Relaxed structures from a DFT study of Ag substituting for Al at the Σ5 (210)[001] symmetric tilt grain boundary in L12 Al3Sc

They can include metastable forms and reference structures, such as a clean host or a free molecule. Learned potentials proposed many of the starting structures, and made any amorphous part.

A periodic cell (1 Ag, 125 Al and 42 Sc atoms), relaxed in r2SCAN with the first 24 atoms held:
168
Lattice="12.2598 0 0 0 9.1379 0 0 0 26.415" pbc="T T T"
Al 2.043 1.541 0.216
Al 6.13 1.541 0.216
Al 10.217 1.541 0.216
Sc 0 8.482 0.871
Sc 4.087 8.482 0.871
Sc 8.173 8.482 0.871
Al 2.043 4.019 1.262
Al 6.13 4.019 1.262
Al 10.217 4.019 1.262
Al 0 2.273 1.929
Al 4.087 2.273 1.929
Al 8.173 2.273 1.929
Al 0 6.841 24.487
Al 4.087 6.841 24.487
Al 8.173 6.841 24.487
Al 2.043 8.588 25.153
Al 6.13 8.588 25.153
Al 10.217 8.588 25.153
Sc 0 3.913 25.544
Sc 4.087 3.913 25.544
Sc 8.173 3.913 25.544
Al 2.043 6.11 26.199
Al 6.13 6.11 26.199
Al 10.217 6.11 26.199
Al 2.045 6.926 2.256
Al 6.131 6.927 2.254
Al 10.219 6.928 2.254
Al 2.043 0.464 2.862
Al 6.13 0.464 2.86
Al 10.217 0.464 2.859
Sc 0 5.03 2.971
Sc 4.088 5.03 2.971
Sc 8.174 5.034 2.967
Al 0.001 7.798 3.831
Al 4.086 7.798 3.831
Al 8.173 7.799 3.828
Al 2.042 3.204 3.881
Al 6.13 3.205 3.88
Al 10.214 3.205 3.88
Sc 4.086 1.392 4.744
Sc 8.172 1.391 4.743
Sc 12.257 1.392 4.744
Al 2.043 5.93 4.816
Al 6.128 5.932 4.812
Al 10.218 5.932 4.812
Al 6.129 8.692 5.65
Al 10.215 8.691 5.649
Al 4.085 4.117 5.704
Al 8.172 4.118 5.702
Al 12.258 4.117 5.703
Al 2.042 8.693 5.65
Al 2.042 2.296 6.605
Al 6.135 2.289 6.595
Al 10.209 2.289 6.594
Sc 0.001 6.861 6.61
Sc 4.084 6.86 6.611
Sc 8.173 6.858 6.601
Al 0.002 0.469 7.5
Al 4.083 0.469 7.5
Al 8.173 0.466 7.497
Al 2.043 5.019 7.571
Al 6.132 5.033 7.556
Al 10.214 5.033 7.556
Sc 4.121 3.182 8.426
Sc 12.223 3.182 8.426
Al 2.042 7.803 8.397
Al 6.129 7.792 8.394
Al 10.216 7.793 8.394
Sc 8.172 3.194 8.461
Al 2.043 1.414 9.326
Al 6.129 1.382 9.318
Al 10.217 1.381 9.318
Al 0.002 5.908 9.397
Al 4.083 5.909 9.398
Al 8.172 5.928 9.38
Sc 0.002 8.694 10.232
Sc 4.081 8.694 10.232
Sc 8.172 8.703 10.234
Al 6.12 4.124 10.346
Al 10.222 4.124 10.346
Ag 2.042 4.132 10.361
Al 6.129 6.803 10.949
Al 10.212 6.803 10.948
Al 2.041 6.78 10.957
Al 0.006 2.329 11.26
Al 4.076 2.33 11.262
Al 8.171 2.318 11.284
Al 2.042 0.567 11.938
Al 6.125 0.576 11.938
Al 10.219 0.577 11.937
Sc 8.173 5.24 12.34
Sc 4.125 5.301 12.4
Sc 12.22 5.303 12.4
Al 6.115 3.049 12.99
Al 10.224 3.049 12.99
Al 2.039 3.067 12.975
Al 2.043 7.617 13.419
Al 6.134 7.616 13.421
Al 10.212 7.615 13.419
Sc 0 0.691 14.06
Sc 4.084 0.691 14.06
Sc 8.172 0.68 14.069
Al 2.043 5.144 14.474
Al 6.143 5.136 14.486
Al 10.203 5.135 14.486
Al 4.09 6.883 15.139
Al 8.172 6.884 15.142
Al 12.254 6.882 15.138
Al 2.043 2.236 15.453
Al 6.133 2.234 15.461
Al 10.214 2.234 15.461
Al 2.045 8.697 16.062
Al 6.132 8.695 16.066
Al 10.218 8.695 16.065
Sc -0.001 4.131 16.186
Sc 4.087 4.132 16.187
Sc 8.173 4.129 16.198
Al 0.003 1.359 17.03
Al 4.084 1.359 17.03
Al 8.173 1.357 17.034
Al 2.044 5.951 17.096
Al 6.132 5.953 17.1
Al 10.216 5.952 17.1
Al 2.043 3.22 18.018
Al 6.128 3.223 18.024
Al 10.218 3.223 18.024
Sc -0.001 7.764 17.951
Sc 4.086 7.764 17.951
Sc 8.173 7.766 17.958
Al 2.043 0.462 18.856
Al 6.129 0.463 18.856
Al 10.217 0.463 18.856
Al 0 5.037 18.917
Al 4.084 5.037 18.918
Al 8.172 5.037 18.921
Sc 0.001 2.292 19.811
Sc 4.085 2.292 19.811
Sc 8.173 2.292 19.811
Al 2.042 6.863 19.812
Al 6.128 6.864 19.814
Al 10.217 6.864 19.814
Al 0.001 8.688 20.708
Al 4.086 8.688 20.708
Al 8.173 8.688 20.71
Al 2.042 4.122 20.769
Al 6.128 4.122 20.77
Al 10.216 4.122 20.769
Al 2.043 1.362 21.603
Al 6.129 1.363 21.604
Al 10.216 1.363 21.604
Sc -0.001 5.96 21.672
Sc 4.085 5.96 21.672
Sc 8.172 5.96 21.671
Al 2.041 7.774 22.533
Al 6.128 7.774 22.533
Al 10.214 7.774 22.533
Al -0.001 3.228 22.587
Al 4.085 3.228 22.587
Al 8.172 3.228 22.588
Sc 0 0.459 23.442
Sc 4.086 0.459 23.442
Sc 8.173 0.46 23.443
Al 2.041 5.03 23.553
Al 6.127 5.031 23.553
Al 10.214 5.031 23.554
Al 2.042 2.358 24.162
Al 6.128 2.358 24.161
Al 10.216 2.358 24.162

A periodic cell (1 Ag, 125 Al and 42 Sc atoms), relaxed in r2SCAN with the first 24 atoms held:
168
Lattice="12.2598 0 0 0 9.1379 0 0 0 26.415" pbc="T T T"
Al 2.043 1.541 0.216
Al 6.13 1.541 0.216
Al 10.217 1.541 0.216
Sc 0 8.482 0.871
Sc 4.087 8.482 0.871
Sc 8.173 8.482 0.871
Al 2.043 4.019 1.262
Al 6.13 4.019 1.262
Al 10.217 4.019 1.262
Al 0 2.273 1.929
Al 4.087 2.273 1.929
Al 8.173 2.273 1.929
Al 0 6.841 24.487
Al 4.087 6.841 24.487
Al 8.173 6.841 24.487
Al 2.043 8.588 25.153
Al 6.13 8.588 25.153
Al 10.217 8.588 25.153
Sc 0 3.913 25.544
Sc 4.087 3.913 25.544
Sc 8.173 3.913 25.544
Al 2.043 6.11 26.199
Al 6.13 6.11 26.199
Al 10.217 6.11 26.199
Al 2.048 6.924 2.253
Al 6.132 6.924 2.255
Al 10.215 6.925 2.253
Al 2.045 0.464 2.859
Al 6.13 0.462 2.864
Al 10.216 0.465 2.859
Sc 0 5.029 2.972
Sc 4.088 5.029 2.975
Sc 8.173 5.028 2.975
Al 0 7.799 3.816
Al 4.087 7.796 3.83
Al 8.172 7.796 3.83
Al 2.041 3.2 3.882
Al 6.128 3.204 3.888
Al 10.216 3.2 3.882
Sc 4.086 1.388 4.747
Sc 8.171 1.389 4.747
Sc 12.258 1.387 4.747
Al 2.044 5.926 4.812
Al 6.129 5.928 4.815
Al 10.215 5.925 4.813
Al 2.046 8.688 5.646
Al 10.212 8.688 5.646
Al 4.082 4.114 5.711
Al 8.174 4.115 5.711
Al 12.258 4.113 5.712
Al 6.129 8.69 5.656
Al 2.043 2.289 6.603
Al 6.129 2.288 6.607
Al 10.215 2.289 6.603
Sc 0 6.875 6.553
Sc 4.085 6.856 6.606
Sc 8.173 6.855 6.606
Al -0.001 0.448 7.501
Al 4.084 0.46 7.505
Al 8.174 0.461 7.504
Al 2.017 5.034 7.575
Al 6.129 5.026 7.559
Al 10.242 5.034 7.575
Sc 0 3.13 8.446
Al 2.027 7.784 8.396
Al 6.128 7.786 8.4
Al 10.23 7.784 8.395
Sc 4.082 3.191 8.463
Sc 8.174 3.191 8.463
Al 2.049 1.376 9.324
Al 6.129 1.374 9.321
Al 10.21 1.377 9.323
Al 4.088 5.921 9.382
Al 8.168 5.92 9.382
Ag 12.257 5.904 9.396
Sc 4.078 8.683 10.242
Sc 8.179 8.683 10.242
Al 2.025 4.113 10.347
Al 6.127 4.119 10.341
Al 10.23 4.113 10.346
Sc 12.258 8.744 10.259
Al 2.003 6.778 10.938
Al 10.251 6.777 10.937
Al 6.126 6.79 10.951
Al 4.084 2.312 11.277
Al 8.171 2.312 11.278
Al 12.258 2.327 11.287
Al 2.047 0.582 11.947
Al 6.129 0.571 11.939
Al 10.211 0.583 11.947
Sc 4.081 5.238 12.331
Sc 8.175 5.241 12.332
Sc 12.258 5.233 12.41
Al 6.126 3.044 12.994
Al 2.044 3.052 12.999
Al 10.206 3.052 13
Al 2.044 7.614 13.406
Al 6.13 7.618 13.417
Al 10.217 7.613 13.404
Sc 0 0.696 14.065
Sc 4.088 0.688 14.071
Sc 8.17 0.688 14.071
Al 2.052 5.144 14.479
Al 6.129 5.144 14.467
Al 10.208 5.144 14.48
Al -0.001 6.885 15.132
Al 4.088 6.885 15.132
Al 8.17 6.885 15.131
Al 2.046 2.232 15.466
Al 6.13 2.231 15.464
Al 10.215 2.231 15.466
Al 2.045 8.693 16.06
Al 6.132 8.694 16.066
Al 10.219 8.693 16.06
Sc 0 4.131 16.184
Sc 4.089 4.13 16.185
Sc 8.171 4.129 16.184
Al 0 1.359 17.032
Al 4.087 1.359 17.035
Al 8.173 1.358 17.035
Al 2.046 5.953 17.095
Al 6.131 5.954 17.09
Al 10.216 5.953 17.095
Sc 0 7.765 17.949
Al 2.043 3.225 18.021
Al 6.13 3.225 18.021
Al 10.216 3.225 18.021
Sc 4.087 7.766 17.952
Sc 8.173 7.766 17.952
Al 2.043 0.463 18.855
Al 6.13 0.464 18.856
Al 10.217 0.463 18.855
Al -0.001 5.038 18.916
Al 4.086 5.038 18.916
Al 8.172 5.038 18.915
Sc 0 2.294 19.81
Sc 4.086 2.293 19.811
Sc 8.173 2.294 19.811
Al 2.043 6.864 19.811
Al 6.13 6.864 19.811
Al 10.216 6.865 19.811
Al 0 8.688 20.707
Al 4.086 8.689 20.708
Al 8.173 8.689 20.708
Al 2.042 4.123 20.768
Al 6.129 4.124 20.767
Al 10.216 4.124 20.767
Al 2.042 1.364 21.603
Al 6.13 1.363 21.603
Al 10.216 1.364 21.603
Sc -0.001 5.961 21.67
Sc 4.086 5.961 21.671
Sc 8.172 5.961 21.67
Al 2.041 7.774 22.532
Al 6.128 7.774 22.531
Al 10.215 7.774 22.532
Al -0.001 3.229 22.587
Al 4.085 3.229 22.587
Al 8.173 3.229 22.587
Sc -0.001 0.459 23.441
Sc 4.086 0.459 23.441
Sc 8.173 0.459 23.441
Al 2.04 5.031 23.553
Al 6.127 5.032 23.553
Al 10.214 5.031 23.553
Al 2.042 2.358 24.161
Al 6.129 2.358 24.161
Al 10.216 2.358 24.161

A periodic cell (126 Al and 42 Sc atoms), relaxed in r2SCAN with the first 24 atoms held:
168
Lattice="12.2598 0 0 0 9.1379 0 0 0 26.415" pbc="T T T"
Al 2.043 1.541 0.216
Al 6.13 1.541 0.216
Al 10.217 1.541 0.216
Sc 0 8.482 0.871
Sc 4.087 8.482 0.871
Sc 8.173 8.482 0.871
Al 2.043 4.019 1.262
Al 6.13 4.019 1.262
Al 10.217 4.019 1.262
Al 0 2.273 1.929
Al 4.087 2.273 1.929
Al 8.173 2.273 1.929
Al 0 6.841 24.487
Al 4.087 6.841 24.487
Al 8.173 6.841 24.487
Al 2.043 8.588 25.153
Al 6.13 8.588 25.153
Al 10.217 8.588 25.153
Sc 0 3.913 25.544
Sc 4.087 3.913 25.544
Sc 8.173 3.913 25.544
Al 2.043 6.11 26.199
Al 6.13 6.11 26.199
Al 10.217 6.11 26.199
Al 2.045 6.926 2.255
Al 6.132 6.925 2.255
Al 10.218 6.925 2.255
Al 2.044 0.465 2.861
Al 6.131 0.465 2.861
Al 10.217 0.465 2.861
Sc 0 5.029 2.974
Sc 4.087 5.029 2.974
Sc 8.174 5.029 2.974
Al 0 7.798 3.829
Al 4.087 7.798 3.829
Al 8.173 7.798 3.829
Al 2.042 3.204 3.884
Al 6.128 3.204 3.884
Al 10.215 3.204 3.884
Sc -0.001 1.391 4.745
Sc 4.086 1.391 4.745
Sc 8.172 1.392 4.745
Al 2.043 5.931 4.813
Al 6.13 5.931 4.813
Al 10.216 5.931 4.813
Al 2.042 8.693 5.65
Al 6.129 8.693 5.65
Al 10.216 8.693 5.65
Al -0.001 4.117 5.708
Al 4.085 4.117 5.708
Al 8.172 4.117 5.708
Al 2.043 2.292 6.604
Al 6.129 2.292 6.604
Al 10.216 2.293 6.604
Sc 0 6.861 6.604
Sc 4.086 6.861 6.604
Sc 8.173 6.861 6.604
Al 0 0.468 7.5
Al 4.087 0.468 7.5
Al 8.174 0.468 7.5
Al 2.043 5.029 7.558
Al 6.13 5.029 7.558
Al 10.217 5.029 7.558
Al 2.042 7.792 8.396
Al 6.129 7.792 8.395
Al 10.216 7.792 8.395
Sc 0.001 3.193 8.464
Sc 4.086 3.193 8.464
Sc 8.173 3.193 8.464
Al 2.044 1.38 9.323
Al 6.13 1.381 9.323
Al 10.217 1.381 9.322
Al -0.001 5.924 9.379
Al 4.086 5.924 9.379
Al 8.172 5.923 9.379
Sc -0.001 8.694 10.235
Sc 4.085 8.694 10.235
Sc 8.172 8.694 10.234
Al 2.042 4.12 10.347
Al 6.128 4.119 10.347
Al 10.215 4.119 10.347
Al 2.041 6.794 10.954
Al 6.128 6.796 10.953
Al 10.213 6.795 10.952
Al 4.084 2.311 11.283
Al 8.171 2.311 11.283
Al 12.258 2.311 11.283
Al 2.042 0.571 11.944
Al 6.129 0.571 11.942
Al 10.215 0.571 11.942
Sc 4.088 5.237 12.335
Sc 8.172 5.234 12.334
Sc 12.257 5.237 12.335
Al 2.038 3.044 12.994
Al 6.125 3.043 12.996
Al 10.212 3.043 12.996
Al 2.044 7.614 13.422
Al 6.13 7.615 13.421
Al 10.217 7.615 13.421
Sc 4.088 0.676 14.078
Sc 8.173 0.679 14.076
Sc 12.258 0.676 14.078
Al 2.043 5.139 14.469
Al 6.131 5.14 14.47
Al 10.216 5.14 14.47
Al 4.086 6.879 15.132
Al 8.172 6.88 15.132
Al 12.258 6.88 15.132
Al 2.044 2.228 15.463
Al 6.13 2.228 15.464
Al 10.217 2.228 15.464
Al 2.046 8.692 16.067
Al 6.133 8.692 16.067
Al 10.219 8.692 16.067
Sc 0 4.126 16.18
Sc 4.087 4.126 16.18
Sc 8.173 4.126 16.18
Al 0 1.357 17.035
Al 4.086 1.357 17.035
Al 8.173 1.357 17.035
Al 2.045 5.949 17.09
Al 6.131 5.95 17.089
Al 10.218 5.95 17.089
Al 2.043 3.223 18.019
Al 6.13 3.223 18.019
Al 10.217 3.223 18.019
Sc 0 7.763 17.95
Sc 4.086 7.763 17.95
Sc 8.173 7.763 17.951
Al 2.043 0.463 18.855
Al 6.13 0.463 18.855
Al 10.217 0.463 18.854
Al -0.001 5.036 18.913
Al 4.086 5.036 18.913
Al 8.172 5.036 18.913
Sc 0 2.293 19.811
Sc 4.086 2.293 19.811
Sc 8.173 2.293 19.811
Al 2.043 6.862 19.81
Al 6.13 6.862 19.81
Al 10.216 6.862 19.81
Al 0 8.687 20.707
Al 4.087 8.687 20.707
Al 8.174 8.687 20.706
Al 2.043 4.123 20.766
Al 6.129 4.122 20.766
Al 10.216 4.122 20.766
Al 2.043 1.363 21.602
Al 6.129 1.363 21.602
Al 10.216 1.363 21.602
Sc -0.001 5.959 21.669
Sc 4.086 5.959 21.669
Sc 8.172 5.96 21.669
Al 2.041 7.772 22.532
Al 6.128 7.772 22.532
Al 10.215 7.772 22.532
Al -0.001 3.228 22.587
Al 4.086 3.228 22.587
Al 8.173 3.228 22.586
Sc 0 0.459 23.439
Sc 4.086 0.458 23.439
Sc 8.173 0.458 23.439
Al 2.04 5.03 23.553
Al 6.127 5.03 23.553
Al 10.213 5.03 23.553
Al 2.042 2.357 24.161
Al 6.129 2.357 24.161
Al 10.216 2.357 24.161

A slab (1 Ag, 125 Al and 42 Sc atoms), relaxed in r2SCAN with the first 24 atoms held:
168
Lattice="12.2598 0 0 0 9.1379 0 0 0 38.92" pbc="T T F"
Al 0.001 6.84 17.536
Al 4.088 6.84 17.536
Al 8.174 6.84 17.536
Al 2.044 8.568 18.208
Al 6.131 8.568 18.208
Al 10.217 8.568 18.208
Sc 0.001 3.914 18.576
Sc 4.088 3.914 18.576
Sc 8.174 3.914 18.576
Al 2.044 6.105 19.265
Al 6.131 6.105 19.265
Al 10.217 6.105 19.265
Al 2.044 1.536 19.653
Al 6.131 1.536 19.653
Al 10.217 1.536 19.653
Sc 0.001 8.483 20.342
Sc 4.088 8.483 20.342
Sc 8.174 8.483 20.342
Al 2.044 3.999 20.71
Al 6.131 3.999 20.71
Al 10.217 3.999 20.71
Al 0.001 2.271 21.382
Al 4.088 2.271 21.382
Al 8.174 2.271 21.382
Al 2.038 7.721 6.492
Al 6.124 7.721 6.492
Al 10.211 7.721 6.492
Sc 4.082 0.465 7.273
Sc 8.169 0.465 7.273
Sc 12.255 0.465 7.273
Al 2.037 5.134 7.479
Al 6.124 5.134 7.479
Al 10.21 5.134 7.479
Al 4.082 6.812 8.112
Al 8.169 6.812 8.112
Al 12.255 6.812 8.112
Al 2.041 2.311 8.267
Al 6.127 2.311 8.267
Al 10.214 2.311 8.268
Al 2.039 8.659 9.12
Al 6.126 8.659 9.12
Al 10.213 8.659 9.12
Sc 4.083 4.131 9.239
Sc 8.169 4.131 9.239
Sc 12.256 4.131 9.239
Al 4.083 1.379 10.037
Al 8.17 1.379 10.037
Al 12.256 1.379 10.037
Al 2.039 5.967 10.127
Al 6.126 5.967 10.127
Al 10.212 5.967 10.127
Al 2.04 3.2 11.015
Al 6.127 3.2 11.014
Al 10.213 3.2 11.015
Sc 4.083 7.79 11.018
Sc 8.169 7.79 11.018
Sc 12.256 7.79 11.018
Al 2.041 0.478 11.906
Al 6.127 0.478 11.906
Al 10.214 0.478 11.906
Al 4.083 5.047 11.952
Al 8.169 5.047 11.952
Al 12.256 5.047 11.952
Sc 4.084 2.3 12.839
Sc 8.17 2.3 12.838
Sc 12.257 2.3 12.839
Al 2.041 6.867 12.859
Al 6.127 6.867 12.859
Al 10.214 6.867 12.859
Al 2.041 4.13 13.799
Al 6.128 4.13 13.799
Al 10.214 4.13 13.799
Al 4.084 8.696 13.765
Al 8.17 8.697 13.765
Al 12.257 8.696 13.765
Al 2.04 1.371 14.645
Al 6.127 1.371 14.645
Al 10.213 1.371 14.645
Sc 4.084 5.965 14.721
Sc 8.171 5.966 14.721
Sc 12.257 5.965 14.721
Al -0.001 3.233 15.619
Al 4.086 3.233 15.619
Al 8.172 3.233 15.619
Al 2.041 7.782 15.587
Al 6.127 7.782 15.587
Al 10.214 7.782 15.587
Sc 0 0.468 16.507
Sc 4.086 0.468 16.506
Sc 8.173 0.468 16.507
Al 2.042 5.038 16.597
Al 6.129 5.037 16.596
Al 10.215 5.037 16.596
Al 2.044 2.37 17.192
Al 6.13 2.37 17.192
Al 10.216 2.37 17.192
Al 2.043 6.94 21.725
Al 6.13 6.94 21.725
Al 10.216 6.94 21.725
Al 2.042 0.469 22.322
Al 6.129 0.47 22.322
Al 10.215 0.47 22.322
Sc 0 5.037 22.411
Sc 4.086 5.037 22.411
Sc 8.173 5.039 22.409
Al 2.041 3.213 23.334
Al 6.128 3.215 23.333
Al 10.213 3.215 23.333
Al 0 7.802 23.298
Al 4.085 7.802 23.298
Al 8.172 7.803 23.299
Sc 4.084 1.397 24.197
Sc 8.171 1.398 24.199
Sc 12.257 1.397 24.197
Al 2.04 5.943 24.273
Al 6.127 5.941 24.273
Al 10.214 5.941 24.273
Al 2.041 8.703 25.124
Al 6.127 8.701 25.119
Al 10.214 8.701 25.119
Al 0 4.128 25.156
Al 4.081 4.128 25.156
Al 8.171 4.129 25.151
Al 2.041 2.296 26.064
Al 6.126 2.301 26.061
Al 10.216 2.301 26.061
Sc 4.083 6.875 26.08
Sc 8.17 6.87 26.078
Sc 12.258 6.875 26.08
Al 4.086 0.48 26.965
Al 8.169 0.483 26.968
Al 12.253 0.48 26.965
Al 6.124 5.047 27.012
Al 10.216 5.047 27.014
Al 2.04 5.051 27.014
Sc 0.001 3.216 27.91
Sc 4.079 3.216 27.908
Sc 8.169 3.227 27.9
Al 2.041 7.789 27.908
Al 6.133 7.771 27.899
Al 10.209 7.771 27.899
Al 2.041 1.403 28.8
Al 6.13 1.405 28.795
Al 10.209 1.407 28.794
Al 4.082 5.955 28.877
Al 8.169 5.955 28.876
Al 12.257 5.955 28.878
Sc 4.099 8.7 29.676
Sc 8.171 8.711 29.686
Sc 12.239 8.7 29.678
Al 2.041 4.14 29.78
Al 6.125 4.09 29.809
Al 10.215 4.089 29.81
Al 2.04 6.891 30.617
Al 6.123 6.893 30.642
Al 10.22 6.892 30.641
Al 4.09 2.264 30.821
Al 8.17 2.259 30.819
Al 12.25 2.264 30.826
Al 6.11 0.585 31.444
Al 10.225 0.588 31.445
Ag 2.04 0.536 31.473
Sc 0.002 5.049 31.64
Sc 4.079 5.049 31.639
Sc 8.17 5.065 31.639
Al 2.04 3.191 32.379
Al 6.144 3.179 32.425
Al 10.194 3.178 32.427

A slab (1 Ag, 125 Al and 42 Sc atoms), relaxed in r2SCAN with the first 24 atoms held:
168
Lattice="12.2598 0 0 0 9.1379 0 0 0 38.92" pbc="T T F"
Al 0.001 6.84 17.536
Al 4.088 6.84 17.536
Al 8.174 6.84 17.536
Al 2.044 8.568 18.208
Al 6.131 8.568 18.208
Al 10.217 8.568 18.208
Sc 0.001 3.914 18.576
Sc 4.088 3.914 18.576
Sc 8.174 3.914 18.576
Al 2.044 6.105 19.265
Al 6.131 6.105 19.265
Al 10.217 6.105 19.265
Al 2.044 1.536 19.653
Al 6.131 1.536 19.653
Al 10.217 1.536 19.653
Sc 0.001 8.483 20.342
Sc 4.088 8.483 20.342
Sc 8.174 8.483 20.342
Al 2.044 3.999 20.71
Al 6.131 3.999 20.71
Al 10.217 3.999 20.71
Al 0.001 2.271 21.382
Al 4.088 2.271 21.382
Al 8.174 2.271 21.382
Al 2.038 7.719 6.494
Al 6.125 7.719 6.493
Al 10.211 7.719 6.493
Sc 4.083 0.463 7.276
Sc 8.169 0.463 7.276
Sc 12.256 0.463 7.276
Al 2.037 5.132 7.481
Al 6.124 5.132 7.481
Al 10.211 5.132 7.481
Al 4.082 6.81 8.113
Al 8.169 6.81 8.113
Al 12.256 6.81 8.113
Al 2.041 2.309 8.269
Al 6.128 2.309 8.269
Al 10.214 2.309 8.269
Al 2.04 8.657 9.121
Al 6.127 8.657 9.121
Al 10.213 8.657 9.121
Sc 4.083 4.129 9.241
Sc 8.17 4.129 9.24
Sc 12.256 4.129 9.241
Al 4.083 1.378 10.039
Al 8.17 1.378 10.039
Al 12.257 1.378 10.039
Al 2.039 5.965 10.129
Al 6.126 5.965 10.128
Al 10.213 5.965 10.128
Al 2.04 3.198 11.016
Al 6.127 3.198 11.016
Al 10.214 3.198 11.016
Sc 4.083 7.788 11.019
Sc 8.17 7.788 11.019
Sc 12.256 7.788 11.019
Al 2.041 0.476 11.907
Al 6.127 0.476 11.907
Al 10.214 0.476 11.907
Al 4.083 5.046 11.953
Al 8.17 5.046 11.953
Al 12.257 5.046 11.953
Sc 4.084 2.299 12.84
Sc 8.171 2.299 12.84
Sc 12.257 2.299 12.84
Al 2.041 6.866 12.86
Al 6.128 6.866 12.86
Al 10.214 6.866 12.86
Al 2.041 4.128 13.8
Al 6.128 4.128 13.8
Al 10.214 4.128 13.8
Al 4.084 8.695 13.766
Al 8.171 8.695 13.766
Al 12.257 8.695 13.766
Al 2.04 1.369 14.645
Al 6.127 1.369 14.645
Al 10.214 1.369 14.645
Sc 4.084 5.964 14.722
Sc 8.171 5.965 14.721
Sc 12.258 5.964 14.722
Al -0.001 3.232 15.62
Al 4.086 3.232 15.62
Al 8.172 3.232 15.619
Al 2.041 7.781 15.587
Al 6.127 7.781 15.587
Al 10.214 7.781 15.587
Sc 0 0.467 16.507
Sc 4.086 0.467 16.507
Sc 8.173 0.467 16.506
Al 2.042 5.037 16.597
Al 6.129 5.037 16.597
Al 10.215 5.037 16.597
Al 2.044 2.37 17.193
Al 6.13 2.369 17.193
Al 10.216 2.369 17.193
Al 2.044 6.939 21.725
Al 6.129 6.939 21.725
Al 10.218 6.939 21.725
Al 2.042 0.469 22.322
Al 6.128 0.469 22.32
Al 10.217 0.469 22.32
Sc 0.001 5.036 22.413
Sc 4.085 5.036 22.414
Sc 8.173 5.037 22.409
Al 2.041 3.214 23.334
Al 6.125 3.212 23.332
Al 10.216 3.213 23.332
Al 0.001 7.803 23.298
Al 4.085 7.803 23.299
Al 8.173 7.803 23.294
Sc 0.001 1.398 24.199
Sc 4.081 1.398 24.2
Sc 8.171 1.398 24.193
Al 2.041 5.94 24.275
Al 6.126 5.939 24.271
Al 10.216 5.94 24.27
Al 8.171 4.128 25.145
Al 2.041 8.699 25.12
Al 6.126 8.7 25.112
Al 10.216 8.7 25.112
Al 0.002 4.128 25.162
Al 4.08 4.128 25.162
Al 2.041 2.304 26.071
Al 6.122 2.3 26.059
Al 10.221 2.3 26.059
Sc -0.001 6.874 26.077
Sc 4.084 6.874 26.077
Sc 8.171 6.87 26.069
Al 8.17 0.484 26.95
Al 4.086 0.483 26.966
Al 12.254 0.483 26.965
Al 2.042 5.048 27.007
Al 6.123 5.044 27.003
Al 10.22 5.045 27.004
Sc 0.001 3.222 27.934
Sc 4.079 3.222 27.934
Sc 8.171 3.222 27.881
Al 2.041 7.77 27.905
Al 6.129 7.774 27.886
Al 10.212 7.774 27.886
Al 2.04 1.383 28.786
Al 6.135 1.398 28.792
Al 10.205 1.398 28.791
Al 8.17 5.946 28.86
Al 4.091 5.961 28.874
Al 12.25 5.96 28.874
Sc 8.17 8.696 29.646
Sc 4.094 8.698 29.675
Sc 12.246 8.697 29.674
Al 6.155 4.083 29.789
Al 10.189 4.082 29.79
Al 2.042 4.181 29.78
Al 6.151 6.891 30.628
Al 10.192 6.891 30.626
Al 2.042 6.873 30.67
Al 4.153 2.214 30.83
Al 8.171 2.241 30.765
Al 12.191 2.212 30.833
Al 2.038 0.507 31.407
Al 6.167 0.549 31.436
Al 10.17 0.549 31.433
Sc 8.172 5.041 31.638
Sc 4.183 5.076 31.619
Sc 12.16 5.073 31.62
Ag 2.044 3.085 32.186
Al 6.164 3.137 32.424
Al 10.18 3.137 32.423
